Relaxed surfaces of SGaCl (P3c1)

Miller indices refer to the conventional cell with roughly a = 9.6 Å, c = 12.6 Å. A slab's termination, or an adsorbate's site, needn't be the most stable one. Unless it was free, the lattice is the bulk crystal's, which may come from another functional.

A (0001) slab (14 Cl, 14 Ga and 14 S atoms), relaxed in r2SCAN+D4 with the first 21 atoms held:
42
Lattice="9.6056 0 0 -4.8028 8.3187 0 0 0 23.4633" pbc="T T F"
Cl 5.464 0.778 10.077
Cl -0.683 1.968 10.095
Cl 2.744 3.198 10.077
Cl 6.2 4.343 10.077
Cl 0 5.546 10.109
Cl 3.44 6.743 10.095
Cl -2.757 7.926 10.095
S 0 0 13.354
S 6.189 1.193 13.369
S 2.741 2.362 13.369
S -0.679 3.571 13.366
S 5.478 4.764 13.369
S 2.049 5.945 13.366
S -1.37 7.121 13.366
Ga 4.127 0.785 14.344
Ga 6.862 3.182 14.344
Ga 3.419 4.352 14.344
Ga 0.682 1.975 14.358
Ga 0 5.546 14.372
Ga -3.433 6.741 14.358
Ga 2.752 7.922 14.358
S 0 0 6.973
S 3.421 1.191 6.969
S 6.864 2.368 6.969
S 0.678 3.569 6.981
S 4.123 4.76 6.969
S -2.051 5.947 6.981
S 1.373 7.121 6.981
Ga 5.481 0.788 7.972
Ga -0.687 1.976 7.989
Ga 2.745 3.178 7.972
Ga 6.182 4.353 7.972
Ga 0 5.546 8.003
Ga 3.435 6.736 7.989
Ga -2.748 7.925 7.989
Cl 4.126 0.786 16.45
Cl 0.681 1.976 16.463
Cl 6.862 3.18 16.45
Cl 3.421 4.352 16.45
Cl 0 5.546 16.477
Cl -3.432 6.741 16.463
Cl 2.751 7.92 16.463

A (11-20) slab (42 Cl, 42 Ga and 42 S atoms), relaxed in r2SCAN+D4 with the first 48 atoms held:
126
Lattice="12.7686 0 0 0 16.6375 0 0 0 28.3485" pbc="T T F"
Ga 1.66 2.773 11.773
Cl 3.781 2.773 11.773
Ga 8.044 2.773 11.773
Cl 10.165 2.773 11.773
S 0.642 8.319 11.773
S 7.026 8.319 11.773
S 0.656 11.874 12.448
Ga 8.015 15.853 12.448
Cl 10.133 15.86 12.434
S 7.037 4.747 12.452
Ga 1.645 6.344 12.455
Cl 3.766 6.351 12.456
S 7.037 1.198 13.143
Ga 1.645 9.897 13.142
Cl 3.766 9.894 13.136
Ga 8.015 12.286 13.157
Cl 10.133 12.295 13.17
S 0.656 15.444 13.159
S 0.653 2.374 13.822
Ga 8.03 8.716 13.824
Cl 10.151 8.711 13.819
Cl 3.749 13.439 13.831
Ga 1.631 13.456 13.832
S 7.041 14.275 13.834
Ga 1.645 0.397 14.524
Cl 3.766 0.392 14.53
Ga 8.015 5.137 14.516
Cl 10.133 5.12 14.517
S 0.656 5.957 14.514
S 7.037 10.692 14.526
Ga 8.03 1.578 15.206
Cl 10.151 1.576 15.213
Ga 1.631 3.967 15.192
Cl 3.749 3.976 15.178
S 7.041 7.126 15.189
S 0.653 9.517 15.205
S 7.041 3.555 15.901
Ga 1.631 7.534 15.9
Cl 3.749 7.541 15.915
S 0.653 13.066 15.897
Ga 8.03 14.663 15.894
Cl 10.151 14.669 15.892
S 0.642 0 16.576
S 7.026 0 16.576
Ga 1.66 11.092 16.576
Cl 3.781 11.092 16.576
Ga 8.044 11.092 16.576
Cl 10.165 11.092 16.576
Cl 3.678 10.756 6.277
Cl 9.567 7.507 6.439
Cl 1.252 13.51 6.443
Cl 8.302 0.258 7.042
S 11.986 0.126 7.35
Cl 10.049 3.814 7.322
S 0.926 3.546 7.434
Ga 0.731 15.203 7.624
S 6.044 13.294 7.71
Cl 2.561 16.632 7.832
Ga 8.298 8.118 8.008
Ga 0.723 1.53 8.213
S 6.793 9.696 8.189
Ga 2.996 10.782 8.247
S 0.456 7.004 8.264
Ga 8.706 4.452 8.79
S 7.16 6.124 8.806
S 0.747 10.691 8.788
Ga 1.547 5.112 8.905
Ga 7.789 0.513 9.046
Cl 3.701 5.35 9.034
Ga 7.599 13.375 9.062
Cl 9.752 13.309 9.151
Cl 3.568 8.902 9.426
S 7.33 2.681 9.609
Ga 1.246 8.526 9.575
Cl 9.73 9.102 9.723
Cl 3.515 12.441 9.728
S 0.314 14.344 9.822
Ga 7.617 10.003 10.215
Ga 1.277 12.362 10.288
S 7.077 15.573 10.377
S 0.52 1.224 10.543
Cl 9.916 5.69 10.483
Ga 7.778 6.359 10.998
Cl 3.635 15.69 11.021
Ga 1.511 15.876 11.049
S 0.688 4.741 11.112
S 7.037 11.954 11.113
S 0.653 3.635 17.236
S 7.072 13.06 17.236
Cl 10.02 7.371 17.328
Ga 7.896 7.557 17.299
Ga 1.393 14.678 17.351
S 6.904 9.542 17.806
Cl 3.531 14.009 17.866
S 0.693 7.254 17.972
Ga 1.232 1.684 18.133
Ga 7.661 4.043 18.061
S 6.698 6.025 18.526
Cl 3.345 0.783 18.625
Cl 9.899 4.123 18.62
S 0.946 10.999 18.74
Ga 7.631 0.207 18.773
Cl 9.952 0.583 18.922
Cl 3.368 4.99 19.197
Ga 1.215 5.056 19.286
Ga 1.404 8.832 19.303
Cl 10.085 13.669 19.314
Ga 7.931 13.431 19.443
S 0.776 14.442 19.543
S 7.132 2.372 19.561
Ga 2.322 12.771 19.559
Ga 9.38 2.463 20.101
Ga 7.107 9.849 20.135
S 6.841 15.322 20.085
S 0.408 1.377 20.16
Ga 1.914 16.437 20.34
Cl 8.945 8.313 20.517
S 12.428 4.975 20.638
Ga 7.115 6.884 20.724
S 7.31 11.865 20.914
S 5.601 8.445 20.999
Cl 3.664 12.133 21.027
Cl 1.917 8.576 21.306
Cl 7.637 5.191 21.906
Cl 3.183 15.826 21.91
Cl 10.063 2.438 22.071

A (10-13) slab (42 Cl, 42 Ga and 42 S atoms), relaxed in r2SCAN+D4 with the first 77 atoms held:
126
Lattice="9.6056 0 0 4.8028 28.033 0 0 0 29.6063" pbc="T T F"
S 12.359 21.72 11.295
Cl 7.547 0.057 11.513
Ga 6.862 9.391 11.529
S 6.189 7.177 11.568
Cl 6.166 13.534 11.808
S 8.931 20.669 11.836
Ga 8.236 22.88 11.815
S 9.606 6.108 12.098
Ga 10.287 8.324 12.092
Cl 8.922 27.003 12.088
Cl 9.606 12.475 12.366
S 5.482 19.606 12.376
Ga 4.803 21.823 12.373
Ga 4.127 7.258 12.621
Cl 5.464 25.935 12.615
S 3.432 5.047 12.654
Cl 3.405 11.39 12.886
S 11.667 18.531 12.93
Ga 10.99 20.747 12.891
S 6.852 4 13.189
Ga 7.554 6.212 13.172
Cl 11.652 24.901 13.164
Cl 6.861 10.371 13.407
Ga 7.546 19.705 13.424
S 8.219 17.491 13.462
S 0.675 2.95 13.73
Ga 1.369 5.161 13.71
Cl 8.243 23.848 13.703
Cl 10.289 9.284 13.983
S 4.803 16.422 13.992
Ga 4.121 18.637 13.986
S 4.124 1.887 14.27
Ga 4.803 4.103 14.267
Cl 4.803 22.789 14.261
Cl 4.142 8.216 14.51
S 10.976 15.361 14.548
Ga 10.281 17.571 14.516
S 7.544 0.812 14.824
Ga 8.222 3.027 14.785
Cl 11.003 21.703 14.781
Cl 7.56 7.182 15.058
S 7.556 14.314 15.084
Ga 6.854 16.526 15.067
Ga 2.059 1.986 15.318
Cl 7.547 20.684 15.302
S 6.189 27.804 15.357
Cl 1.363 6.129 15.597
S 4.128 13.264 15.625
Ga 3.433 15.474 15.605
Ga 5.485 0.918 15.881
Cl 4.12 19.597 15.877
S 9.606 26.735 15.887
Cl 4.803 5.069 16.155
S 10.284 12.201 16.165
Ga 9.606 14.417 16.162
Cl 10.266 18.529 16.404
S 13.038 25.674 16.443
Ga 13.733 27.885 16.41
Cl 8.208 3.984 16.675
S 6.864 11.126 16.719
Ga 6.187 13.341 16.68
Cl 6.849 17.496 16.953
S 6.852 24.628 16.978
Ga 7.554 26.839 16.961
Cl 2.058 2.965 17.196
Ga 2.743 12.299 17.213
S 3.416 10.085 17.251
Cl 3.44 16.442 17.492
S 10.281 23.577 17.519
Ga 10.975 25.788 17.499
Cl 5.486 1.878 17.772
S 9.606 9.016 17.781
Ga 8.924 11.231 17.775
Cl 9.606 15.383 18.05
S 4.124 22.514 18.059
Ga 4.803 24.731 18.056
Cl 8.945 0.81 18.299
S 6.219 1.416 6.033
S 2.683 1.17 7.306
Ga 7.658 1.994 7.596
Ga 4.828 0.938 7.693
Cl 8.958 3.672 7.705
S 8.909 0.038 8.046
S 10.298 26.848 8.545
Ga 1.454 0.314 8.935
S 8.341 12.542 8.873
S 6.838 26.002 9.128
Cl 5.992 2.265 9.291
S 2.125 11.463 9.359
Ga 12.332 27.15 9.595
S 13.029 24.892 9.674
S 5.489 10.363 9.959
Ga 6.674 12.289 10.187
S 9.589 23.833 10.23
Ga 8.884 26.096 10.161
Ga 9.765 11.595 10.372
S 8.935 9.314 10.531
Ga 5.487 25.041 10.694
S 6.172 22.779 10.778
Cl 1.503 1.246 10.865
Ga 3.33 10.524 10.931
S 2.756 8.222 11.058
Ga 11.655 23.967 11.259
Ga 5.43 10.279 18.197
Ga 8.167 23.442 18.376
Cl 6.148 14.129 18.649
S 7.473 21.245 18.588
Ga 1.847 9.317 18.793
Cl 7.605 27.644 18.916
Ga 11.71 22.704 19.12
Cl 2.818 12.919 19.254
S 10.778 20.601 19.428
Cl 10.991 26.587 19.458
Ga 5.373 21.339 19.63
Cl 8.903 12.113 19.716
S 4.581 19.251 19.671
Cl 6.087 9.397 19.96
Cl 4.957 25.577 19.989
Ga 8.816 21.269 20.459
Cl 8.525 23.633 20.633
Cl 2.604 8.797 20.67
Ga 12.425 19.78 20.806
Cl 11.839 23.494 21.104
Cl 5.428 22.244 21.575
Cl 8.365 20.277 22.252
Cl 11.9 19.328 22.78

A (10-12) slab (42 Cl, 42 Ga and 42 S atoms), relaxed in r2SCAN+D4 with the first 72 atoms held:
126
Lattice="9.6056 0 0 0 20.9724 0 0 0 31.1133" pbc="T T F"
S 0 4.278 11.296
S 4.803 14.764 11.296
Ga 5.478 5.503 11.603
Ga 8.93 15.989 11.603
Cl 2.744 8.707 11.814
Cl 2.058 19.193 11.814
S 6.173 3.334 12.035
S 8.235 13.82 12.035
Ga 2.051 4.574 12.334
Ga 2.752 15.06 12.334
Cl 8.922 7.741 12.577
Cl 5.486 18.227 12.577
S 2.754 2.402 12.75
S 2.049 12.888 12.75
Ga 8.236 3.637 13.053
Ga 6.172 14.123 13.053
Cl 5.464 6.786 13.288
Cl 8.945 17.273 13.288
S 8.931 1.466 13.473
S 5.478 11.953 13.473
Ga 4.803 2.698 13.792
Ga 0 13.184 13.792
Cl 2.046 5.869 14.014
Cl 2.757 16.355 14.014
S 5.482 0.519 14.196
S 8.927 11.005 14.196
Ga 1.384 1.733 14.496
Ga 3.419 12.219 14.496
Cl 8.243 4.93 14.734
Cl 6.166 15.416 14.734
S 2.741 10.047 14.935
S 2.061 20.534 14.935
Ga 7.546 0.805 15.209
Ga 6.862 11.291 15.209
Cl 4.803 3.989 15.475
Cl 0 14.475 15.475
S 6.189 9.12 15.646
S 8.219 19.606 15.646
Ga 0.682 10.342 15.955
Ga 4.121 20.829 15.955
Cl 1.398 3.015 16.182
Cl 3.405 13.502 16.182
S 0 8.165 16.361
S 4.803 18.651 16.361
Ga 4.127 9.39 16.668
Ga 0.675 19.876 16.668
Cl 7.547 2.107 16.879
Cl 6.861 12.594 16.879
S 3.432 7.221 17.099
S 1.37 17.707 17.099
Ga 7.554 8.461 17.399
Ga 6.854 18.947 17.399
Cl 4.12 1.142 17.641
Cl 0.683 11.628 17.641
S 6.852 6.289 17.815
S 7.556 16.775 17.815
Ga 1.369 7.524 18.118
Ga 3.433 18.01 18.118
Cl 0.661 0.187 18.353
Cl 4.142 10.673 18.353
S 0.675 5.353 18.537
S 4.128 15.839 18.537
Ga 4.803 6.585 18.857
Ga 0 17.071 18.857
Cl 7.56 9.756 19.079
Cl 6.849 20.242 19.079
S 4.124 4.405 19.26
S 0.679 14.892 19.26
Ga 8.222 5.62 19.561
Ga 6.187 16.106 19.561
Cl 1.363 8.817 19.799
Cl 3.44 19.303 19.799
S 1.42 9.102 6.223
S 3.382 19.588 6.223
Cl 0.649 1.116 7.538
S 7.481 9.049 7.525
Cl 4.154 11.603 7.538
S 6.927 19.535 7.525
Ga 2.853 9.927 7.674
Ga 1.95 20.413 7.674
Ga 0.023 8.898 7.932
Ga 4.78 19.384 7.932
S 4.107 8.064 8.433
S 0.696 18.551 8.433
S 0.694 6.946 9.126
S 4.109 17.433 9.126
Ga 6.254 8.474 9.274
Cl 1.171 10.482 9.291
Ga 8.154 18.96 9.274
Cl 3.632 20.968 9.291
S 6.825 6.207 9.883
S 7.584 16.694 9.883
Ga 2.728 7.411 10.108
Ga 2.075 17.898 10.108
S 3.422 5.21 10.609
S 1.381 15.696 10.609
Ga 8.886 6.485 10.845
Ga 5.523 16.971 10.845
Cl 6.301 9.753 11.004
Cl 8.108 20.239 11.004
S 7.582 3.429 20.163
S 6.826 13.916 20.163
Ga 2.124 4.865 20.305
Ga 2.679 15.352 20.305
Cl 5.088 7.724 20.632
Cl 9.32 18.211 20.632
Ga 5.387 3.338 20.87
Ga 9.022 13.824 20.87
S 4.535 1.351 21.306
S 1.31 2.961 21.273
S 0.268 11.837 21.306
S 3.493 13.447 21.273
Cl 8.487 6.21 21.713
Cl 5.921 16.696 21.713
Cl 2.204 6.313 21.884
Cl 2.598 16.799 21.884
Ga 8.921 3.795 22.014
Ga 5.488 14.282 22.014
Ga 3.208 2.452 22.683
Ga 1.595 12.938 22.683
Cl 4.736 4.326 22.852
Cl 0.066 14.813 22.852
Cl 8.259 3.349 23.959
Cl 6.15 13.835 23.959
Cl 2.514 1.994 24.622
Cl 2.289 12.48 24.622
